Relaxed surfaces of CsTlLa2Th2Ti2O12 (Pmma)

Miller indices refer to the conventional cell with roughly a = 5.6 Å, b = 5.6 Å, c = 20.2 Å. A slab's termination, or an adsorbate's site, needn't be the most stable one. Unless it was free, the lattice is the bulk crystal's, which may come from another functional.

A (001) slab (2 Cs, 4 La, 24 O, 4 Th, 4 Ti and 2 Tl atoms), relaxed in r2SCAN:
40
Lattice="5.5849 0 0 0 5.5904 0 0 0 34.2016" pbc="T T F"
Cs 0 4.193 8.138
Tl 2.792 1.398 8.86
O 0 1.398 9.031
O 2.792 4.193 9.031
Ti 0 1.398 10.742
Ti 2.792 4.193 10.742
O 1.404 0.008 11.195
O 4.181 0.008 11.195
O 1.404 2.787 11.195
O 4.181 2.787 11.195
La 2.792 1.398 12.998
La 0 4.193 12.987
O 1.394 2.797 14.297
O 4.191 2.797 14.297
O 1.394 5.589 14.297
O 4.191 5.589 14.297
Th 0 1.398 15.698
Th 2.792 4.193 15.698
O 1.396 0 17.101
O 4.189 0 17.101
O 1.396 2.795 17.101
O 4.189 2.795 17.101
Th 2.792 1.398 18.504
Th 0 4.193 18.504
O 1.394 0.002 19.905
O 4.191 0.002 19.905
O 1.394 2.793 19.905
O 4.191 2.793 19.905
La 0 1.398 21.215
La 2.792 4.193 21.204
O 1.404 2.803 23.006
O 4.181 2.803 23.006
O 1.404 5.583 23.006
O 4.181 5.583 23.006
Ti 2.792 1.398 23.46
Ti 0 4.193 23.46
O 2.792 1.398 25.17
O 0 4.193 25.17
Tl 2.792 4.193 25.342
Cs 0 1.398 26.064
